Relaxed structures from a DFT study of the hcp Ru(10-10) / 6.9 C atoms per nm² / hcp Ru(10-10) junction

They can include metastable forms and reference structures, such as a clean host or a free molecule. Learned potentials proposed many of the starting structures, and made any amorphous part.

The stack (4 C and 99 Ru atoms), relaxed in r2SCAN under constraints:
103
Lattice="6.8859 0 0 3.1518 8.3688 0 0 0 36" pbc="T T F"
Ru 5.824 0.837 6.5
Ru 3.7 2.511 6.5
Ru 1.576 4.184 6.5
Ru 6.338 5.858 6.5
Ru 4.214 7.532 6.5
Ru 3.443 0 7.281
Ru 1.319 1.674 7.281
Ru 6.081 3.348 7.281
Ru 3.957 5.021 7.281
Ru 8.719 6.695 7.281
Ru 0 0 8.842
Ru 4.762 1.674 8.842
Ru 2.638 3.348 8.842
Ru 7.4 5.021 8.842
Ru 5.276 6.695 8.842
Ru 2.381 0.837 9.623
Ru 7.143 2.511 9.623
Ru 5.019 4.184 9.623
Ru 2.895 5.858 9.623
Ru 7.657 7.532 9.623
Ru 5.817 0.841 11.188
Ru 3.701 2.511 11.193
Ru 1.584 4.181 11.189
Ru 6.342 5.859 11.181
Ru 4.212 7.534 11.182
Ru 1.319 1.669 11.967
Ru 6.08 3.35 11.961
Ru 3.964 5.024 11.969
Ru 8.717 6.696 11.965
Ru 6.588 8.363 11.973
Ru 4.776 1.66 13.516
Ru 2.619 3.354 13.513
Ru 7.378 5.026 13.539
Ru 3.168 8.354 13.541
Ru 5.273 6.693 13.578
Ru 2.407 0.866 14.322
Ru 7.143 2.517 14.309
Ru 5.001 4.161 14.313
Ru 2.889 5.857 14.29
Ru 7.667 7.536 14.319
Ru 4.224 7.564 15.842
Ru 5.823 0.846 15.873
Ru 1.577 4.181 15.859
Ru 6.336 5.848 15.855
Ru 3.715 2.498 15.974
Ru 8.708 6.705 16.64
Ru 1.298 1.693 16.655
Ru 6.115 3.331 16.664
Ru 3.922 5.045 16.651
Ru 6.611 8.33 16.662
C 4.659 1.512 17.474
C 2.534 3.22 17.458
C 5.706 4.979 17.747
C 3.548 6.782 17.711
Ru 6.35 1.483 18.548
Ru 2.02 4.813 18.539
Ru 4.704 8.225 18.536
Ru 6.855 6.486 18.554
Ru 3.94 0.681 19.282
Ru 1.877 2.326 19.275
Ru 6.524 3.98 19.316
Ru 4.448 5.637 19.277
Ru 9.213 7.325 19.304
Ru 5.762 7.339 20.848
Ru 0.498 0.636 20.856
Ru 5.264 2.326 20.888
Ru 3.149 3.999 20.885
Ru 7.885 5.655 20.859
Ru 2.89 1.492 21.574
Ru 7.666 3.149 21.622
Ru 5.517 4.823 21.633
Ru 3.393 6.524 21.637
Ru 8.138 8.181 21.614
Ru 6.315 1.489 23.175
Ru 4.195 3.153 23.199
Ru 2.083 4.824 23.177
Ru 6.833 6.506 23.201
Ru 4.721 8.184 23.196
Ru 3.941 0.642 23.981
Ru 1.807 2.319 23.98
Ru 6.581 3.996 23.977
Ru 4.456 5.669 23.979
Ru 9.219 7.339 23.976
Ru 0.499 0.646 25.54
Ru 5.26 2.32 25.54
Ru 3.136 3.994 25.54
Ru 7.898 5.668 25.54
Ru 5.774 7.341 25.54
Ru 2.88 1.483 26.321
Ru 7.641 3.157 26.321
Ru 5.517 4.831 26.321
Ru 3.393 6.504 26.321
Ru 8.155 8.178 26.321
Ru 6.322 1.483 27.882
Ru 4.198 3.157 27.882
Ru 2.074 4.831 27.882
Ru 6.836 6.504 27.882
Ru 4.712 8.178 27.882
Ru 3.942 0.646 28.663
Ru 1.818 2.32 28.663
Ru 6.579 3.994 28.663
Ru 4.455 5.668 28.663
Ru 9.217 7.341 28.663

The stack (4 C and 100 Ru atoms), relaxed in r2SCAN under constraints:
104
Lattice="6.8859 0 0 3.1518 8.3688 0 0 0 36" pbc="T T F"
Ru 5.824 0.837 6.5
Ru 3.7 2.511 6.5
Ru 1.576 4.184 6.5
Ru 6.338 5.858 6.5
Ru 4.214 7.532 6.5
Ru 3.443 0 7.281
Ru 1.319 1.674 7.281
Ru 6.081 3.348 7.281
Ru 3.957 5.021 7.281
Ru 8.719 6.695 7.281
Ru 0 0 8.842
Ru 4.762 1.674 8.842
Ru 2.638 3.348 8.842
Ru 7.4 5.021 8.842
Ru 5.276 6.695 8.842
Ru 2.381 0.837 9.623
Ru 7.143 2.511 9.623
Ru 5.019 4.184 9.623
Ru 2.895 5.858 9.623
Ru 7.657 7.532 9.623
Ru 5.825 0.839 11.185
Ru 3.7 2.512 11.182
Ru 8.461 4.185 11.186
Ru 6.34 5.857 11.186
Ru 4.216 7.531 11.18
Ru 3.442 0.001 11.963
Ru 1.318 1.67 11.967
Ru 6.081 3.345 11.972
Ru 3.955 5.019 11.959
Ru 8.72 6.694 11.972
Ru 4.768 1.664 13.54
Ru 2.643 3.344 13.538
Ru 7.394 5.018 13.542
Ru 5.265 6.695 13.532
Ru 6.883 0.001 13.564
Ru 2.392 0.836 14.317
Ru 7.14 2.511 14.315
Ru 5.024 4.192 14.309
Ru 2.9 5.86 14.31
Ru 7.65 7.535 14.29
Ru 5.812 0.845 15.843
Ru 3.692 2.54 15.867
Ru 1.596 4.187 15.884
Ru 6.346 5.871 15.872
Ru 4.228 7.507 15.855
Ru 1.297 1.598 16.637
Ru 6.06 3.337 16.626
Ru 8.768 6.723 16.646
Ru 3.409 0.021 16.665
Ru 3.973 5.073 16.665
C 2.479 2.981 17.495
C 7.135 4.809 17.486
C 5.179 0.046 17.733
Ru 4.2 3.096 18.538
Ru 2.051 4.709 18.49
Ru 6.745 6.493 18.54
Ru 4.713 8.112 18.508
Ru 6.31 1.516 18.584
Ru 4.478 5.588 19.215
Ru 3.912 0.598 19.341
Ru 9.174 7.4 19.31
Ru 1.787 2.217 19.392
Ru 6.54 3.975 19.401
C 2.755 5.646 20.168
Ru 0.471 0.608 20.945
Ru 5.213 2.296 20.93
Ru 5.745 7.297 20.915
Ru 3.155 3.877 20.998
Ru 7.799 5.674 21.002
Ru 2.827 1.415 21.719
Ru 7.604 3.111 21.682
Ru 5.513 4.769 21.734
Ru 8.106 8.177 21.725
Ru 3.389 6.504 21.846
Ru 6.3 1.451 23.29
Ru 4.166 3.115 23.292
Ru 2.028 4.772 23.327
Ru 6.803 6.473 23.289
Ru 4.701 8.164 23.327
Ru 3.92 0.606 24.091
Ru 1.786 2.278 24.09
Ru 6.537 3.956 24.089
Ru 4.416 5.634 24.086
Ru 9.191 7.3 24.075
Ru 0.468 0.61 25.652
Ru 5.23 2.284 25.652
Ru 3.106 3.957 25.652
Ru 7.868 5.631 25.652
Ru 5.744 7.305 25.652
Ru 2.849 1.447 26.433
Ru 7.611 3.12 26.433
Ru 5.487 4.794 26.433
Ru 3.363 6.468 26.433
Ru 8.124 8.142 26.433
Ru 6.292 1.447 27.994
Ru 4.168 3.12 27.994
Ru 2.044 4.794 27.994
Ru 6.806 6.468 27.994
Ru 4.682 8.142 27.994
Ru 3.911 0.61 28.775
Ru 1.787 2.284 28.775
Ru 6.549 3.957 28.775
Ru 4.425 5.631 28.775
Ru 9.186 7.305 28.775

The stack (4 C and 100 Ru atoms), relaxed in r2SCAN under constraints:
104
Lattice="6.8859 0 0 3.1518 8.3688 0 0 0 36" pbc="T T F"
Ru 5.824 0.837 6.5
Ru 3.7 2.511 6.5
Ru 1.576 4.184 6.5
Ru 6.338 5.858 6.5
Ru 4.214 7.532 6.5
Ru 3.443 0 7.281
Ru 1.319 1.674 7.281
Ru 6.081 3.348 7.281
Ru 3.957 5.021 7.281
Ru 8.719 6.695 7.281
Ru 0 0 8.842
Ru 4.762 1.674 8.842
Ru 2.638 3.348 8.842
Ru 7.4 5.021 8.842
Ru 5.276 6.695 8.842
Ru 2.381 0.837 9.623
Ru 7.143 2.511 9.623
Ru 5.019 4.184 9.623
Ru 2.895 5.858 9.623
Ru 7.657 7.532 9.623
Ru 5.825 0.836 11.178
Ru 3.699 2.512 11.178
Ru 8.46 4.187 11.182
Ru 6.338 5.858 11.184
Ru 4.216 7.529 11.182
Ru 1.319 1.674 11.97
Ru 6.081 3.351 11.977
Ru 3.956 5.026 11.976
Ru 8.72 6.691 11.976
Ru 6.594 8.366 11.977
Ru 4.762 1.674 13.539
Ru 2.645 3.355 13.547
Ru 10.03 8.361 13.547
Ru 7.404 5.023 13.555
Ru 5.272 6.693 13.555
Ru 2.385 0.839 14.295
Ru 7.139 2.508 14.295
Ru 5.036 4.205 14.3
Ru 7.64 7.511 14.3
Ru 2.895 5.858 14.352
Ru 5.824 0.813 15.776
Ru 3.7 2.534 15.776
Ru 8.462 4.212 15.845
Ru 4.214 7.504 15.845
Ru 6.338 5.858 15.9
Ru 3.438 0.003 16.648
Ru 1.319 1.674 16.631
Ru 6.086 3.345 16.648
Ru 3.916 5.075 16.738
Ru 8.759 6.642 16.738
C 5.191 0.04 17.577
C 4.333 3.308 17.577
C 1.748 0.04 17.678
C 7.776 3.308 17.678
Ru 7.359 5.075 18.517
Ru 5.316 6.642 18.517
Ru 6.881 0.003 18.607
Ru 4.762 1.674 18.624
Ru 2.643 3.345 18.607
Ru 5.019 4.212 19.409
Ru 2.895 5.858 19.355
Ru 7.657 7.504 19.409
Ru 2.381 0.813 19.479
Ru 7.143 2.534 19.479
Ru 6.338 5.858 20.903
Ru 5.828 0.839 20.959
Ru 3.696 2.509 20.959
Ru 1.593 4.205 20.954
Ru 4.197 7.511 20.954
Ru 1.319 1.674 21.716
Ru 6.088 3.355 21.708
Ru 3.961 5.023 21.699
Ru 8.715 6.693 21.699
Ru 6.587 8.362 21.708
Ru 4.762 1.674 23.284
Ru 2.638 3.351 23.277
Ru 7.399 5.026 23.279
Ru 5.277 6.691 23.279
Ru 3.151 8.366 23.277
Ru 2.382 0.836 24.077
Ru 7.142 2.512 24.077
Ru 5.017 4.187 24.073
Ru 2.895 5.858 24.07
Ru 7.659 7.529 24.073
Ru 5.824 0.837 25.632
Ru 3.7 2.511 25.632
Ru 1.576 4.184 25.632
Ru 6.338 5.858 25.632
Ru 4.214 7.532 25.632
Ru 3.443 0 26.412
Ru 1.319 1.674 26.412
Ru 6.081 3.347 26.412
Ru 3.957 5.021 26.412
Ru 8.719 6.695 26.412
Ru 0 0 27.974
Ru 4.762 1.674 27.974
Ru 2.638 3.347 27.974
Ru 7.4 5.021 27.974
Ru 5.276 6.695 27.974
Ru 2.381 0.837 28.754
Ru 7.143 2.511 28.754
Ru 5.019 4.184 28.754
Ru 2.895 5.858 28.754
Ru 7.657 7.532 28.754

The stack (4 C and 100 Ru atoms), relaxed in r2SCAN under constraints:
104
Lattice="6.8859 0 0 3.1518 8.3688 0 0 0 36" pbc="T T F"
Ru 5.824 0.837 6.5
Ru 3.7 2.511 6.5
Ru 1.576 4.184 6.5
Ru 6.338 5.858 6.5
Ru 4.214 7.532 6.5
Ru 3.443 0 7.281
Ru 1.319 1.674 7.281
Ru 6.081 3.348 7.281
Ru 3.957 5.021 7.281
Ru 8.719 6.695 7.281
Ru 0 0 8.842
Ru 4.762 1.674 8.842
Ru 2.638 3.348 8.842
Ru 7.4 5.021 8.842
Ru 5.276 6.695 8.842
Ru 2.381 0.837 9.623
Ru 7.143 2.511 9.623
Ru 5.019 4.184 9.623
Ru 2.895 5.858 9.623
Ru 7.657 7.532 9.623
Ru 5.824 0.835 11.179
Ru 3.7 2.51 11.179
Ru 8.46 4.183 11.184
Ru 6.337 5.858 11.182
Ru 4.215 7.53 11.184
Ru 1.321 1.672 11.974
Ru 6.082 3.348 11.969
Ru 3.957 5.023 11.973
Ru 8.718 6.699 11.973
Ru 6.598 8.367 11.973
Ru 4.763 1.674 13.549
Ru 2.65 3.348 13.543
Ru 7.409 5.032 13.544
Ru 5.282 6.705 13.546
Ru 6.882 0.002 13.552
Ru 2.376 0.837 14.3
Ru 7.152 2.521 14.301
Ru 5.031 4.202 14.302
Ru 2.909 5.864 14.291
Ru 7.648 7.523 14.357
Ru 5.809 0.826 15.83
Ru 3.7 2.48 15.811
Ru 1.588 4.204 15.808
Ru 4.205 7.523 15.828
Ru 6.338 5.875 15.889
Ru 1.303 1.698 16.643
Ru 6.101 3.381 16.609
Ru 3.995 5.005 16.646
Ru 8.649 6.706 16.734
Ru 6.611 8.308 16.728
C 6.402 1.63 17.625
C 4.318 3.242 17.613
C 2.161 4.949 17.614
C 4.824 8.291 17.624
Ru 7.261 4.932 18.51
Ru 5.223 6.534 18.504
Ru 4.619 1.491 18.629
Ru 2.531 3.174 18.596
Ru 9.877 8.235 18.592
Ru 7.534 7.365 19.349
Ru 2.246 0.667 19.43
Ru 7.02 2.391 19.427
Ru 4.911 4.045 19.408
Ru 2.781 5.717 19.41
Ru 5.689 0.67 20.935
Ru 3.568 2.35 20.937
Ru 8.344 4.034 20.938
Ru 6.223 5.718 20.881
Ru 4.077 7.376 20.946
Ru 1.184 1.524 21.695
Ru 5.957 3.198 21.689
Ru 3.838 4.87 21.685
Ru 8.59 6.535 21.691
Ru 6.463 8.208 21.694
Ru 4.638 1.523 23.269
Ru 2.513 3.2 23.264
Ru 7.274 4.873 23.265
Ru 5.154 6.541 23.264
Ru 9.915 8.217 23.264
Ru 2.26 0.688 24.053
Ru 7.02 2.362 24.059
Ru 4.896 4.036 24.059
Ru 2.771 5.71 24.054
Ru 7.535 7.382 24.055
Ru 5.701 0.687 25.615
Ru 3.577 2.36 25.615
Ru 8.339 4.034 25.615
Ru 6.215 5.708 25.615
Ru 4.091 7.382 25.615
Ru 1.196 1.524 26.396
Ru 5.958 3.197 26.396
Ru 3.834 4.871 26.396
Ru 8.596 6.545 26.396
Ru 6.472 8.219 26.396
Ru 4.639 1.524 27.957
Ru 2.515 3.197 27.957
Ru 7.277 4.871 27.957
Ru 5.153 6.545 27.957
Ru 9.915 8.219 27.957
Ru 2.258 0.687 28.737
Ru 7.02 2.36 28.737
Ru 4.896 4.034 28.737
Ru 2.772 5.708 28.737
Ru 7.534 7.382 28.737

One of the parted halves (2 C and 50 Ru atoms), relaxed in r2SCAN with the first 20 atoms held:
52
Lattice="6.8859 0 0 3.1518 8.3688 0 0 0 36" pbc="T T F"
Ru 5.824 0.837 6.5
Ru 3.7 2.511 6.5
Ru 1.576 4.184 6.5
Ru 6.338 5.858 6.5
Ru 4.214 7.532 6.5
Ru 3.443 0 7.281
Ru 1.319 1.674 7.281
Ru 6.081 3.348 7.281
Ru 3.957 5.021 7.281
Ru 8.719 6.695 7.281
Ru 0 0 8.842
Ru 4.762 1.674 8.842
Ru 2.638 3.348 8.842
Ru 7.4 5.021 8.842
Ru 5.276 6.695 8.842
Ru 2.381 0.837 9.623
Ru 7.143 2.511 9.623
Ru 5.019 4.184 9.623
Ru 2.895 5.858 9.623
Ru 7.657 7.532 9.623
Ru 5.831 0.831 11.171
Ru 3.7 2.511 11.184
Ru 8.456 4.191 11.171
Ru 6.335 5.864 11.184
Ru 4.217 7.527 11.184
Ru 1.317 1.672 11.959
Ru 6.084 3.35 11.959
Ru 3.959 5.023 11.964
Ru 8.72 6.695 11.966
Ru 6.594 8.368 11.964
Ru 4.783 1.66 13.526
Ru 2.619 3.362 13.526
Ru 6.877 0.001 13.562
Ru 7.411 5.021 13.562
Ru 5.277 6.696 13.554
Ru 2.362 0.818 14.317
Ru 7.144 2.511 14.327
Ru 5.04 4.204 14.317
Ru 2.897 5.866 14.34
Ru 7.658 7.525 14.339
Ru 3.701 2.511 15.674
Ru 5.877 0.803 15.856
Ru 8.412 4.218 15.856
Ru 6.328 5.849 15.885
Ru 4.227 7.542 15.885
Ru 3.428 0.06 16.607
Ru 1.397 1.687 16.616
Ru 6.007 3.335 16.615
Ru 3.976 4.962 16.607
Ru 8.72 6.695 16.557
C 3.264 1.963 17.588
C 4.143 3.057 17.587

One of the parted halves (2 C and 50 Ru atoms), relaxed in r2SCAN with the first 20 atoms held:
52
Lattice="6.8859 0 0 3.1518 8.3688 0 0 0 36" pbc="T T F"
Ru 0.502 0.641 25.615
Ru 5.264 2.315 25.615
Ru 3.14 3.989 25.615
Ru 7.902 5.663 25.615
Ru 5.778 7.336 25.615
Ru 2.883 1.478 26.396
Ru 7.645 3.152 26.396
Ru 5.521 4.826 26.396
Ru 3.397 6.499 26.396
Ru 8.159 8.173 26.396
Ru 6.326 1.478 27.957
Ru 4.202 3.152 27.957
Ru 2.078 4.826 27.957
Ru 6.84 6.499 27.957
Ru 4.716 8.173 27.957
Ru 3.945 0.641 28.738
Ru 1.821 2.315 28.738
Ru 6.583 3.989 28.738
Ru 4.459 5.663 28.738
Ru 9.221 7.336 28.738
C 2.808 1.399 18.042
C 3.469 6.577 18.041
Ru 4.717 8.175 18.548
Ru 4.146 3.034 18.63
Ru 2.137 4.949 18.629
Ru 6.297 1.552 18.673
Ru 6.872 6.433 18.673
Ru 1.736 2.371 19.347
Ru 6.585 3.992 19.342
Ru 4.548 5.613 19.347
Ru 3.993 0.59 19.36
Ru 9.177 7.394 19.361
Ru 0.495 0.656 20.919
Ru 5.257 2.312 20.914
Ru 3.141 3.991 20.891
Ru 7.911 5.67 20.914
Ru 5.787 7.327 20.919
Ru 2.881 1.487 21.698
Ru 7.637 3.151 21.709
Ru 5.53 4.831 21.708
Ru 3.402 6.496 21.698
Ru 8.159 8.176 21.746
Ru 6.331 1.48 23.275
Ru 4.197 3.159 23.27
Ru 2.084 4.822 23.27
Ru 6.836 6.501 23.275
Ru 4.717 8.175 23.261
Ru 3.944 0.646 24.044
Ru 1.823 2.316 24.047
Ru 6.583 3.99 24.048
Ru 4.458 5.664 24.047
Ru 9.223 7.334 24.044

One of the parted halves (4 C and 50 Ru atoms), relaxed in r2SCAN with the first 20 atoms held:
54
Lattice="6.8859 0 0 3.1518 8.3688 0 0 0 36" pbc="T T F"
Ru 5.824 0.837 6.5
Ru 3.7 2.511 6.5
Ru 1.576 4.184 6.5
Ru 6.338 5.858 6.5
Ru 4.214 7.532 6.5
Ru 3.443 0 7.281
Ru 1.319 1.674 7.281
Ru 6.081 3.348 7.281
Ru 3.957 5.021 7.281
Ru 8.719 6.695 7.281
Ru 0 0 8.842
Ru 4.762 1.674 8.842
Ru 2.638 3.348 8.842
Ru 7.4 5.021 8.842
Ru 5.276 6.695 8.842
Ru 2.381 0.837 9.623
Ru 7.143 2.511 9.623
Ru 5.019 4.184 9.623
Ru 2.895 5.858 9.623
Ru 7.657 7.532 9.623
Ru 5.831 0.831 11.18
Ru 3.701 2.51 11.194
Ru 8.454 4.191 11.18
Ru 6.339 5.86 11.192
Ru 4.213 7.528 11.191
Ru 1.311 1.673 11.97
Ru 6.09 3.348 11.969
Ru 3.955 5.026 11.967
Ru 8.718 6.695 11.977
Ru 6.597 8.363 11.967
Ru 4.767 1.668 13.499
Ru 2.632 3.357 13.504
Ru 5.275 6.695 13.503
Ru 6.875 0.001 13.55
Ru 7.411 5.019 13.554
Ru 2.373 0.814 14.314
Ru 5.028 4.207 14.319
Ru 2.902 5.844 14.348
Ru 7.647 7.544 14.346
Ru 7.143 2.511 14.357
Ru 3.696 2.513 15.704
Ru 5.832 0.869 15.866
Ru 8.434 4.148 15.885
Ru 6.263 5.876 15.901
Ru 4.29 7.497 15.882
Ru 3.443 0.105 16.665
Ru 1.354 1.582 16.697
Ru 6.022 3.419 16.689
Ru 3.968 4.921 16.655
Ru 8.747 6.73 16.687
C 7.544 5.206 17.218
C 9.978 8.301 17.229
C 3.241 1.967 17.625
C 4.135 3.048 17.626

One of the parted halves (50 Ru atoms), relaxed in r2SCAN with the first 20 atoms held:
50
Lattice="6.8859 0 0 3.1518 8.3688 0 0 0 36" pbc="T T F"
Ru 0.502 0.641 25.615
Ru 5.264 2.315 25.615
Ru 3.14 3.989 25.615
Ru 7.902 5.663 25.615
Ru 5.778 7.336 25.615
Ru 2.883 1.478 26.396
Ru 7.645 3.152 26.396
Ru 5.521 4.826 26.396
Ru 3.397 6.499 26.396
Ru 8.159 8.173 26.396
Ru 6.326 1.478 27.957
Ru 4.202 3.152 27.957
Ru 2.078 4.826 27.957
Ru 6.84 6.499 27.957
Ru 4.716 8.173 27.957
Ru 3.945 0.641 28.738
Ru 1.821 2.315 28.738
Ru 6.583 3.989 28.738
Ru 4.459 5.663 28.738
Ru 9.221 7.336 28.738
Ru 6.326 1.48 18.692
Ru 4.202 3.154 18.692
Ru 2.079 4.827 18.693
Ru 6.841 6.502 18.693
Ru 4.717 8.175 18.693
Ru 3.945 0.643 19.379
Ru 1.822 2.316 19.379
Ru 6.583 3.99 19.379
Ru 4.46 5.664 19.379
Ru 9.222 7.338 19.379
Ru 0.503 0.642 20.919
Ru 5.264 2.316 20.918
Ru 3.14 3.99 20.918
Ru 7.903 5.663 20.918
Ru 5.778 7.338 20.919
Ru 2.883 1.479 21.691
Ru 7.645 3.153 21.691
Ru 5.522 4.827 21.691
Ru 3.397 6.5 21.691
Ru 8.159 8.174 21.691
Ru 6.326 1.479 23.277
Ru 4.202 3.152 23.277
Ru 2.078 4.826 23.276
Ru 6.84 6.5 23.277
Ru 4.716 8.174 23.276
Ru 3.945 0.642 24.055
Ru 1.821 2.315 24.055
Ru 6.583 3.989 24.055
Ru 4.459 5.663 24.055
Ru 9.221 7.337 24.055

One of the parted halves (3 C and 50 Ru atoms), relaxed in r2SCAN with the first 20 atoms held:
53
Lattice="6.8859 0 0 3.1518 8.3688 0 0 0 36" pbc="T T F"
Ru 5.824 0.837 6.5
Ru 3.7 2.511 6.5
Ru 1.576 4.184 6.5
Ru 6.338 5.858 6.5
Ru 4.214 7.532 6.5
Ru 3.443 0 7.281
Ru 1.319 1.674 7.281
Ru 6.081 3.348 7.281
Ru 3.957 5.021 7.281
Ru 8.719 6.695 7.281
Ru 0 0 8.842
Ru 4.762 1.674 8.842
Ru 2.638 3.348 8.842
Ru 7.4 5.021 8.842
Ru 5.276 6.695 8.842
Ru 2.381 0.837 9.623
Ru 7.143 2.511 9.623
Ru 5.019 4.184 9.623
Ru 2.895 5.858 9.623
Ru 7.657 7.532 9.623
Ru 5.831 0.833 11.174
Ru 3.7 2.511 11.188
Ru 8.455 4.188 11.174
Ru 6.334 5.863 11.195
Ru 4.218 7.527 11.194
Ru 3.441 0.003 11.974
Ru 1.323 1.673 11.964
Ru 6.077 3.349 11.964
Ru 3.959 5.019 11.974
Ru 8.719 6.695 11.968
Ru 6.861 0.008 13.526
Ru 4.78 1.664 13.534
Ru 2.62 3.358 13.534
Ru 7.426 5.014 13.526
Ru 5.276 6.695 13.54
Ru 2.351 0.824 14.323
Ru 7.143 2.511 14.325
Ru 5.05 4.198 14.323
Ru 2.902 5.871 14.34
Ru 7.65 7.519 14.34
Ru 3.7 2.511 15.679
Ru 5.85 0.791 15.871
Ru 8.436 4.232 15.871
Ru 6.392 5.822 15.896
Ru 4.159 7.569 15.897
Ru 1.375 1.782 16.64
Ru 6.025 3.241 16.639
Ru 8.719 6.695 16.591
Ru 3.365 0.017 16.687
Ru 4.034 5.007 16.687
C 5.277 6.696 17.227
C 3.264 1.961 17.592
C 4.133 3.066 17.592

One of the parted halves (1 C and 50 Ru atoms), relaxed in r2SCAN with the first 20 atoms held:
51
Lattice="6.8859 0 0 3.1518 8.3688 0 0 0 36" pbc="T T F"
Ru 0.502 0.641 25.615
Ru 5.264 2.315 25.615
Ru 3.14 3.989 25.615
Ru 7.902 5.663 25.615
Ru 5.778 7.336 25.615
Ru 2.883 1.478 26.396
Ru 7.645 3.152 26.396
Ru 5.521 4.826 26.396
Ru 3.397 6.499 26.396
Ru 8.159 8.173 26.396
Ru 6.326 1.478 27.957
Ru 4.202 3.152 27.957
Ru 2.078 4.826 27.957
Ru 6.84 6.499 27.957
Ru 4.716 8.173 27.957
Ru 3.945 0.641 28.738
Ru 1.821 2.315 28.738
Ru 6.583 3.989 28.738
Ru 4.459 5.663 28.738
Ru 9.221 7.336 28.738
C 2.882 1.477 18.053
Ru 4.145 3.072 18.645
Ru 4.775 8.251 18.645
Ru 6.326 1.477 18.672
Ru 2.085 4.895 18.686
Ru 6.833 6.428 18.686
Ru 4.032 0.574 19.366
Ru 1.735 2.38 19.366
Ru 6.559 3.986 19.366
Ru 4.459 5.662 19.364
Ru 9.246 7.337 19.366
Ru 0.505 0.652 20.918
Ru 5.262 2.303 20.917
Ru 3.132 3.991 20.908
Ru 7.902 5.662 20.914
Ru 5.786 7.333 20.908
Ru 2.883 1.478 21.707
Ru 7.633 3.16 21.721
Ru 5.519 4.835 21.676
Ru 3.4 6.489 21.676
Ru 8.171 8.164 21.721
Ru 6.326 1.478 23.283
Ru 4.203 3.155 23.268
Ru 2.084 4.826 23.277
Ru 6.835 6.499 23.277
Ru 4.715 8.169 23.268
Ru 3.944 0.641 24.047
Ru 1.823 2.315 24.047
Ru 6.584 3.991 24.052
Ru 4.459 5.662 24.054
Ru 9.221 7.333 24.052

One of the parted halves (2 C and 50 Ru atoms), relaxed in r2SCAN with the first 20 atoms held:
52
Lattice="6.8859 0 0 3.1518 8.3688 0 0 0 36" pbc="T T F"
Ru 5.824 0.837 6.5
Ru 3.7 2.511 6.5
Ru 1.576 4.184 6.5
Ru 6.338 5.858 6.5
Ru 4.214 7.532 6.5
Ru 3.443 0 7.281
Ru 1.319 1.674 7.281
Ru 6.081 3.348 7.281
Ru 3.957 5.021 7.281
Ru 8.719 6.695 7.281
Ru 0 0 8.842
Ru 4.762 1.674 8.842
Ru 2.638 3.348 8.842
Ru 7.4 5.021 8.842
Ru 5.276 6.695 8.842
Ru 2.381 0.837 9.623
Ru 7.143 2.511 9.623
Ru 5.019 4.184 9.623
Ru 2.895 5.858 9.623
Ru 7.657 7.532 9.623
Ru 5.824 0.837 11.19
Ru 3.699 2.511 11.191
Ru 1.578 4.181 11.193
Ru 6.336 5.862 11.193
Ru 4.215 7.532 11.191
Ru 3.438 0.005 11.968
Ru 1.325 1.669 11.968
Ru 6.076 3.348 11.962
Ru 3.957 5.021 11.977
Ru 8.723 6.695 11.962
Ru 4.771 1.677 13.529
Ru 2.642 3.341 13.54
Ru 7.4 5.022 13.492
Ru 5.272 6.701 13.54
Ru 10.029 8.366 13.529
Ru 2.381 0.837 14.346
Ru 7.151 2.516 14.323
Ru 5.027 4.172 14.319
Ru 2.886 5.87 14.318
Ru 7.649 7.527 14.323
Ru 5.824 0.837 15.896
Ru 3.786 2.457 15.891
Ru 8.415 4.238 15.877
Ru 6.385 5.804 15.878
Ru 4.128 7.585 15.89
Ru 1.376 1.794 16.608
Ru 6.112 3.277 16.564
Ru 8.688 6.765 16.565
Ru 6.538 8.249 16.609
Ru 3.957 5.022 16.689
C 2.712 3.429 17.195
C 5.202 6.615 17.195

One of the parted halves (2 C and 50 Ru atoms), relaxed in r2SCAN with the first 20 atoms held:
52
Lattice="6.8859 0 0 3.1518 8.3688 0 0 0 36" pbc="T T F"
Ru 0.502 0.641 25.615
Ru 5.264 2.315 25.615
Ru 3.14 3.989 25.615
Ru 7.902 5.663 25.615
Ru 5.778 7.336 25.615
Ru 2.883 1.478 26.396
Ru 7.645 3.152 26.396
Ru 5.521 4.826 26.396
Ru 3.397 6.499 26.396
Ru 8.159 8.173 26.396
Ru 6.326 1.478 27.957
Ru 4.202 3.152 27.957
Ru 2.078 4.826 27.957
Ru 6.84 6.499 27.957
Ru 4.716 8.173 27.957
Ru 3.945 0.641 28.738
Ru 1.821 2.315 28.738
Ru 6.583 3.989 28.738
Ru 4.459 5.663 28.738
Ru 9.221 7.336 28.738
C 7.719 3.23 18.043
C 3.324 6.417 18.043
Ru 2.08 4.824 18.548
Ru 6.383 1.597 18.627
Ru 4.661 8.051 18.629
Ru 4.233 3.08 18.672
Ru 6.809 6.568 18.673
Ru 3.946 0.639 19.341
Ru 1.907 2.259 19.345
Ru 9.137 7.387 19.347
Ru 6.537 4.039 19.36
Ru 4.509 5.606 19.359
Ru 0.501 0.64 20.892
Ru 5.272 2.318 20.913
Ru 3.148 3.976 20.918
Ru 7.894 5.673 20.919
Ru 5.77 7.33 20.914
Ru 2.892 1.48 21.708
Ru 7.648 3.145 21.698
Ru 5.52 4.825 21.745
Ru 3.393 6.505 21.697
Ru 8.149 8.169 21.709
Ru 6.332 1.473 23.27
Ru 4.197 3.152 23.275
Ru 2.078 4.825 23.261
Ru 6.845 6.498 23.275
Ru 4.711 8.178 23.27
Ru 3.945 0.641 24.047
Ru 1.82 2.314 24.047
Ru 6.585 3.984 24.044
Ru 4.457 5.666 24.044
Ru 9.222 7.336 24.046
